Sr6Pb2SO (Fm-3m)

This crystal was derived from Sr3InO (Pm-3m; itself a constructed crystal) by replacing In by Pb, then replacing 50% of the O by S in an ordered pattern.

Our DFT code relaxed the cell in r2SCAN, with our DFT code's soft PAW datasets, plane waves to 500 eV, Gaussian smearing of 0.02 eV. A copy was also relaxed with the hybrid HSE06 (VASP) and PBEsol (our DFT code).

Computing times, on virtual CPUs of a shared AMD EPYC server
Method | k-points | One run
r2SCAN (our DFT code) | 5×5×5 | 36 s on 1 CPU
r2SCAN (VASP) | 5×5×5 | not given
PBEsol (our DFT code) | 5×5×5 | 26 s on 1 CPU
rSCAN (VASP) | 5×5×5 | not given
r2SCAN0 (VASP) | 2×2×2 | not given
HSE06 (VASP) | 2×2×2 | not given
HSE06 (our DFT code) | 2×2×2 | 28 s on 1 CPU
One run is the wall time to compute the 10-atom cell from scratch, at fixed geometry with those k-points, plus any analysis of its bands, orbitals and charges, which differs between methods. Semilocal runs correct the energies, forces and stresses of r2SCAN0 (VASP), HSE06 (VASP) and HSE06 (our DFT code) for a coarse k-mesh, and a single run's time leaves them out.

A machine-learned potential finds that this structure, once disturbed, distorts and gains at least 16 meV per atom. Spin-orbit coupling is left out of the properties listed below, though the crystal holds Pb. The formation energy's elemental references include the S8 molecule. The HSE06 k-mesh is coarse, which can put its gap about 0.1 eV off.

Band gap (eV): r2SCAN gives 0.18, HSE06 gives 0.29, PBEsol gives 0.00
Formation energy (eV/atom): r2SCAN gives −1.479, HSE06 gives −1.357, PBEsol gives −1.317
Volume per atom (Å³): r2SCAN gives 31.58, HSE06 gives 31.70, PBEsol gives 30.62
Bulk modulus (GPa): PBEsol gives 39
Shear modulus (GPa): PBEsol gives 28

The r2SCAN gap is so narrow that the bands may be crossed or inverted. r2SCAN0 typically makes a semiconductor's gap 0.7 eV too wide. The hybrid r2SCAN0 in the program VASP disagrees on the band gap, giving 1.03 eV. SOGGA11 in the program VASP disagrees on the volume per atom, giving 33.98 Å³.

At 0 K, r2SCAN finds it unstable, with imaginary vibration at the zone centre (down to 42i cm⁻¹).

data_Sr6Pb2SO
_symmetry_space_group_name_H-M 'Fm-3m'
_symmetry_Int_Tables_number 225
_cell_length_a 10.81
_cell_length_b 10.81
_cell_length_c 10.81
_cell_angle_alpha 90
_cell_angle_beta 90
_cell_angle_gamma 90
loop_
_atom_site_label
_atom_site_fract_x
_atom_site_fract_y
_atom_site_fract_z
S1 0 0 0
O1 0 0 0.5
Sr1 0 0 0.2624
Pb1 0.25 0.25 0.25